Relaxed structures: P4/mmm TiAl(110) on Fm-3m Th(100)

4 cells of TiAl(110) on 5 of Th(100), with [001] along [01-3]; the film is strained by +0.0% and −2.2% in the plane and +1.3% along its normal. The learned potential PET-MAD placed the film on the substrate, for up to three pairs of terminations. DFT then relaxed up to 6 Å on each side of the interface, with the rest of the substrate held and the rest of the film rigid, and the same atoms of each slab alone.

The interface (24 Al, 25 Th and 24 Ti atoms), relaxed in r2SCAN+rVV10:
73
Lattice="3.551 7.102 0 -7.102 3.551 0 0 0 35.84" pbc="T T F"
Th 0.003 0.007 6.822
Th -3.548 3.558 6.822
Th 0.003 3.558 6.822
Th -3.548 7.109 6.822
Th 0.003 7.109 6.822
Th -1.775 1.78 9.139
Th -5.326 5.331 9.139
Th -1.775 5.331 9.139
Th 1.776 5.331 9.139
Th -1.775 8.882 9.139
Th 0 0 11.49
Th -3.551 3.551 11.49
Th 0 3.551 11.49
Th -3.551 7.102 11.49
Th 0 7.102 11.49
Th -1.776 1.811 14.025
Th -5.323 5.325 14.009
Th -1.778 5.329 14.013
Th 1.776 5.292 14.019
Th -1.777 8.879 13.981
Th 0.007 3.554 16.549
Th 0.093 7.335 16.536
Th -3.647 10.411 16.535
Th -3.849 3.636 16.629
Th -3.253 7.01 16.633
Al -1.773 8.87 19.027
Ti -2.534 2.603 19.193
Ti -6.19 4.524 19.171
Ti -0.907 6.113 19.17
Ti -4.564 8.032 19.197
Al -3.549 5.318 19.324
Al 1.777 7.093 19.3
Al 0.001 3.542 19.52
Ti -4.468 3.494 21.209
Ti -2.63 7.141 21.209
Al -0.012 7.983 21.159
Al -3.534 9.755 21.16
Ti -0.907 1.72 21.313
Al -1.798 4.438 21.264
Ti 0.911 5.365 21.313
Al -5.3 6.197 21.264
Al 0.002 3.542 23.244
Al -3.549 5.318 23.214
Al -1.773 8.869 23.222
Ti -2.69 2.638 23.252
Ti -6.21 4.395 23.256
Ti -0.888 6.241 23.255
Al 1.778 7.093 23.264
Ti -4.409 7.997 23.252
Ti -0.885 1.767 25.243
Ti -4.436 3.542 25.243
Al -1.774 4.429 25.247
Ti 0.89 5.318 25.243
Al -5.325 6.205 25.247
Ti -2.661 7.093 25.243
Al 0.002 7.981 25.247
Al -3.549 9.756 25.247
Ti -2.66 2.653 27.238
Ti -6.211 4.428 27.238
Ti -0.884 6.204 27.238
Ti -4.435 7.979 27.238
Al 0.003 3.542 27.276
Al -3.548 5.318 27.276
Al 1.778 7.093 27.276
Al -1.772 8.869 27.276
Ti -0.888 1.768 29.235
Ti -4.439 3.543 29.235
Al -1.776 4.43 29.233
Ti 0.887 5.319 29.235
Al -5.327 6.206 29.233
Ti -2.664 7.094 29.235
Al -0.001 7.981 29.233
Al -3.552 9.757 29.233

The strained slab of P4/mmm TiAl(110) alone (24 Al and 24 Ti atoms), relaxed in r2SCAN+rVV10:
48
Lattice="3.551 7.102 0 -7.102 3.551 0 0 0 23.04" pbc="T T F"
Al 0.001 3.539 6.546
Al -3.55 5.315 6.546
Al 1.777 7.09 6.546
Al -1.775 8.866 6.546
Ti -2.663 2.651 6.56
Ti -6.213 4.427 6.56
Ti -0.887 6.203 6.56
Ti -4.438 7.978 6.56
Ti -0.885 1.763 8.541
Ti -4.436 3.539 8.541
Al -1.773 4.427 8.478
Ti 0.89 5.314 8.541
Al -5.324 6.202 8.478
Ti -2.661 7.09 8.541
Al 0.002 7.978 8.478
Al -3.549 9.753 8.478
Ti -2.66 2.651 10.52
Al 0.004 3.538 10.511
Ti -6.211 4.426 10.52
Al -3.548 5.314 10.511
Ti -0.885 6.201 10.52
Al 1.779 7.089 10.511
Ti -4.435 7.977 10.52
Al -1.772 8.865 10.511
Ti -0.883 1.762 12.509
Ti -4.434 3.538 12.509
Al -1.772 4.425 12.513
Ti 0.892 5.314 12.509
Al -5.323 6.201 12.513
Ti -2.659 7.089 12.509
Al 0.004 7.976 12.513
Al -3.547 9.752 12.513
Ti -2.658 2.649 14.504
Al 0.005 3.538 14.542
Ti -6.209 4.424 14.504
Al -3.546 5.314 14.542
Ti -0.882 6.2 14.504
Al 1.78 7.089 14.542
Ti -4.433 7.975 14.504
Al -1.771 8.865 14.542
Ti -0.886 1.763 16.501
Ti -4.437 3.539 16.501
Al -1.775 4.426 16.499
Ti 0.889 5.314 16.501
Al -5.326 6.202 16.499
Ti -2.662 7.09 16.501
Al 0.001 7.977 16.499
Al -3.55 9.752 16.499
